Relaxed crystal structures

In11TiW12O48 (Cmmm), relaxed in r2SCAN+U:
{"group": "Cmmm", "cell": {"a": 13.257, "b": 13.49, "c": 9.694}, "sites": [["In", "2a", 0, 0, 0], ["In", "4e", 0.25, 0.25, 0], ["In", "4k", 0, 0, 0.3325], ["In", "4l", 0, 0.5, 0.3309], ["In", "8m", 0.25, 0.25, 0.3332], ["Ti", "2b", 0.5, 0, 0], ["W", "4h", 0.2506, 0, 0.5], ["W", "4j", 0, 0.2501, 0.5], ["W", "8n", 0, 0.2521, 0.1664], ["W", "8o", 0.2514, 0, 0.1662], ["O", "4h", 0.1072, 0, 0.5], ["O", "4h", 0.3934, 0, 0.5], ["O", "4i", 0, 0.1613, 0], ["O", "4i", 0, 0.3475, 0], ["O", "8n", 0, 0.1598, 0.3319], ["O", "8n", 0, 0.3419, 0.3342], ["O", "8o", 0.1075, 0, 0.1662], ["O", "8o", 0.3946, 0, 0.1601], ["O", "8p", 0.2489, 0.0914, 0], ["O", "8q", 0.143, 0.2494, 0.5], ["O", "16r", 0.1429, 0.2518, 0.1665], ["O", "16r", 0.2489, 0.4089, 0.3329]]}

In11W12BO48 (Cmm2), relaxed in r2SCAN+U:
{"group": "Cmm2", "cell": {"a": 13.282, "b": 13.462, "c": 9.688}, "sites": [["In", "2a", 0, 0, 0], ["In", "2a", 0, 0, 0.3253], ["In", "2a", 0, 0, 0.6574], ["In", "2b", 0, 0.5, 0.313], ["In", "2b", 0, 0.5, 0.6463], ["In", "4c", 0.25, 0.25, 0.326], ["In", "4c", 0.25, 0.25, 0.6598], ["In", "4c", 0.25, 0.25, 0.992], ["W", "4d", 0.245, 0, 0.8291], ["W", "4d", 0.2512, 0, 0.492], ["W", "4d", 0.2542, 0, 0.1597], ["W", "4e", 0, 0.249, 0.4902], ["W", "4e", 0, 0.2535, 0.8272], ["W", "4e", 0, 0.255, 0.1547], ["B", "2b", 0, 0.5, 0.9075], ["O", "4d", 0.1072, 0, 0.1603], ["O", "4d", 0.1077, 0, 0.8263], ["O", "4d", 0.1086, 0, 0.497], ["O", "4d", 0.389, 0, 0.161], ["O", "4d", 0.3934, 0, 0.486], ["O", "4d", 0.4095, 0, 0.8493], ["O", "4e", 0, 0.1588, 0.6584], ["O", "4e", 0, 0.1599, 0.3251], ["O", "4e", 0, 0.1601, 0.9911], ["O", "4e", 0, 0.3419, 0.3249], ["O", "4e", 0, 0.3435, 0.6592], ["O", "4e", 0, 0.3455, 0.9885], ["O", "8f", 0.143, 0.2483, 0.8252], ["O", "8f", 0.143, 0.2502, 0.4937], ["O", "8f", 0.143, 0.2512, 0.1588], ["O", "8f", 0.2416, 0.4098, 0.665], ["O", "8f", 0.2481, 0.0912, 0.3286], ["O", "8f", 0.2496, 0.4088, 0.99]]}

In11TiW12O48 (Cmmm), relaxed in HSE06:
{"group": "Cmmm", "cell": {"a": 13.394, "b": 13.893, "c": 9.209}, "sites": [["In", "2a", 0, 0, 0], ["In", "4e", 0.25, 0.25, 0], ["In", "4k", 0, 0, 0.332], ["In", "4l", 0, 0.5, 0.3285], ["In", "8m", 0.25, 0.25, 0.3321], ["Ti", "2b", 0.5, 0, 0], ["W", "4h", 0.2515, 0, 0.5], ["W", "4j", 0, 0.2501, 0.5], ["W", "8n", 0, 0.252, 0.1499], ["W", "8o", 0.2512, 0, 0.1505], ["O", "4h", 0.1092, 0, 0.5], ["O", "4h", 0.3931, 0, 0.5], ["O", "4i", 0, 0.1495, 0], ["O", "4i", 0, 0.3556, 0], ["O", "8n", 0, 0.1608, 0.3273], ["O", "8n", 0, 0.3409, 0.3269], ["O", "8o", 0.1108, 0, 0.1638], ["O", "8o", 0.3929, 0, 0.1522], ["O", "8p", 0.2492, 0.102, 0], ["O", "8q", 0.1421, 0.25, 0.5], ["O", "16r", 0.1398, 0.2506, 0.1643], ["O", "16r", 0.2475, 0.4105, 0.3261]]}

InWO4 (Cmmm), relaxed in HSE06:
{"group": "Cmmm", "cell": {"a": 6.63, "b": 6.764, "c": 3.215}, "sites": [["In", "2a", 0, 0, 0], ["W", "2c", 0.5, 0, 0.5], ["O", "4h", 0.2151, 0, 0.5], ["O", "4i", 0, 0.3189, 0]]}

In11GaW12O48 (Cmmm), relaxed in r2SCAN+U:
{"group": "Cmmm", "cell": {"a": 13.224, "b": 13.48, "c": 9.679}, "sites": [["In", "2a", 0, 0, 0], ["In", "4e", 0.25, 0.25, 0], ["In", "4k", 0, 0, 0.3324], ["In", "4l", 0, 0.5, 0.3286], ["In", "8m", 0.25, 0.25, 0.3331], ["Ga", "2b", 0.5, 0, 0], ["W", "4h", 0.2518, 0, 0.5], ["W", "4j", 0, 0.2498, 0.5], ["W", "8n", 0, 0.2533, 0.1656], ["W", "8o", 0.2527, 0, 0.1655], ["O", "4h", 0.1082, 0, 0.5], ["O", "4h", 0.3946, 0, 0.5], ["O", "4i", 0, 0.1615, 0], ["O", "4i", 0, 0.3481, 0], ["O", "8n", 0, 0.1597, 0.332], ["O", "8n", 0, 0.3423, 0.334], ["O", "8o", 0.1085, 0, 0.1663], ["O", "8o", 0.3973, 0, 0.1531], ["O", "8p", 0.249, 0.0915, 0], ["O", "8q", 0.1433, 0.249, 0.5], ["O", "16r", 0.1431, 0.2512, 0.1667], ["O", "16r", 0.2466, 0.4091, 0.3322]]}

In11VW12O48 (Cmmm), relaxed in r2SCAN+U:
{"group": "Cmmm", "cell": {"a": 13.241, "b": 13.481, "c": 9.685}, "sites": [["In", "2a", 0, 0, 0], ["In", "4e", 0.25, 0.25, 0], ["In", "4k", 0, 0, 0.3325], ["In", "4l", 0, 0.5, 0.3295], ["In", "8m", 0.25, 0.25, 0.3331], ["V", "2b", 0.5, 0, 0], ["W", "4h", 0.2513, 0, 0.5], ["W", "4j", 0, 0.25, 0.5], ["W", "8n", 0, 0.2529, 0.166], ["W", "8o", 0.252, 0, 0.1658], ["O", "4h", 0.1077, 0, 0.5], ["O", "4h", 0.394, 0, 0.5], ["O", "4i", 0, 0.1616, 0], ["O", "4i", 0, 0.3482, 0], ["O", "8n", 0, 0.1598, 0.3319], ["O", "8n", 0, 0.3423, 0.3341], ["O", "8o", 0.1079, 0, 0.1662], ["O", "8o", 0.3958, 0, 0.1557], ["O", "8p", 0.2486, 0.0915, 0], ["O", "8q", 0.1431, 0.2493, 0.5], ["O", "16r", 0.1429, 0.2518, 0.1665], ["O", "16r", 0.2477, 0.409, 0.3326]]}

MgIn11W12O48 (Amm2), relaxed in r2SCAN+U:
{"group": "Amm2", "cell": {"a": 9.644, "b": 13.262, "c": 13.563}, "sites": [["Mg", "2a", 0, 0, 0], ["In", "2a", 0, 0, 0.4978], ["In", "4c", 0.3299, 0, 0.9993], ["In", "4c", 0.3322, 0, 0.494], ["In", "4d", 0, 0.2497, 0.2479], ["In", "8f", 0.3336, 0.2484, 0.2481], ["W", "2b", 0.5, 0, 0.2469], ["W", "2b", 0.5, 0, 0.7454], ["W", "4c", 0.1642, 0, 0.2452], ["W", "4c", 0.1642, 0, 0.7519], ["W", "4e", 0.5, 0.2495, 0.9981], ["W", "8f", 0.1662, 0.247, 0.998], ["O", "2a", 0, 0, 0.1545], ["O", "2a", 0, 0, 0.3377], ["O", "2a", 0, 0, 0.6608], ["O", "2a", 0, 0, 0.8405], ["O", "4c", 0.3327, 0, 0.1558], ["O", "4c", 0.3335, 0, 0.3368], ["O", "4c", 0.3428, 0, 0.8397], ["O", "4c", 0.3453, 0, 0.6577], ["O", "4d", 0, 0.2482, 0.406], ["O", "4d", 0, 0.2482, 0.5899], ["O", "4e", 0.5, 0.1068, 0.4976], ["O", "4e", 0.5, 0.1066, 0.9982], ["O", "4e", 0.5, 0.1429, 0.2469], ["O", "4e", 0.5, 0.143, 0.7492], ["O", "8f", 0.1619, 0.1064, 0.9965], ["O", "8f", 0.1672, 0.107, 0.4998], ["O", "8f", 0.1665, 0.1433, 0.2471], ["O", "8f", 0.1698, 0.1416, 0.7484], ["O", "8f", 0.3335, 0.2495, 0.0894], ["O", "8f", 0.3333, 0.2499, 0.4067]]}

CoIn11W12O48 (Cmmm), relaxed in r2SCAN+U:
{"group": "Cmmm", "cell": {"a": 13.26, "b": 13.541, "c": 9.648}, "sites": [["Co", "2a", 0, 0, 0], ["In", "2b", 0.5, 0, 0], ["In", "4e", 0.25, 0.25, 0], ["In", "4k", 0, 0, 0.3295], ["In", "4l", 0, 0.5, 0.3317], ["In", "8m", 0.25, 0.25, 0.3332], ["W", "4h", 0.2495, 0, 0.5], ["W", "4j", 0, 0.2504, 0.5], ["W", "8n", 0, 0.2472, 0.1658], ["W", "8o", 0.2471, 0, 0.1659], ["O", "4h", 0.1063, 0, 0.5], ["O", "4h", 0.3931, 0, 0.5], ["O", "4i", 0, 0.1578, 0], ["O", "4i", 0, 0.3384, 0], ["O", "8n", 0, 0.1583, 0.3322], ["O", "8n", 0, 0.3399, 0.332], ["O", "8o", 0.1062, 0, 0.1618], ["O", "8o", 0.3925, 0, 0.1665], ["O", "8p", 0.2488, 0.4085, 0], ["O", "8q", 0.1427, 0.2495, 0.5], ["O", "16r", 0.1429, 0.2492, 0.1669], ["O", "16r", 0.2494, 0.0913, 0.3334]]}

BiIn11W12O48 (Cmmm), relaxed in r2SCAN+U:
{"group": "Cmmm", "cell": {"a": 13.332, "b": 13.595, "c": 9.734}, "sites": [["Bi", "2a", 0, 0, 0], ["In", "2b", 0.5, 0, 0], ["In", "4e", 0.25, 0.25, 0], ["In", "4k", 0, 0, 0.3381], ["In", "4l", 0, 0.5, 0.3343], ["In", "8m", 0.25, 0.25, 0.3336], ["W", "4h", 0.2518, 0, 0.5], ["W", "4j", 0, 0.25, 0.5], ["W", "8n", 0, 0.2536, 0.1677], ["W", "8o", 0.2523, 0, 0.1678], ["O", "4h", 0.1085, 0, 0.5], ["O", "4h", 0.394, 0, 0.5], ["O", "4i", 0, 0.1672, 0], ["O", "4i", 0, 0.3442, 0], ["O", "8n", 0, 0.1606, 0.3325], ["O", "8n", 0, 0.342, 0.335], ["O", "8o", 0.1112, 0, 0.1803], ["O", "8o", 0.3939, 0, 0.1672], ["O", "8p", 0.2478, 0.0905, 0], ["O", "8q", 0.1427, 0.2491, 0.5], ["O", "16r", 0.1428, 0.2516, 0.1667], ["O", "16r", 0.2468, 0.4088, 0.3346]]}
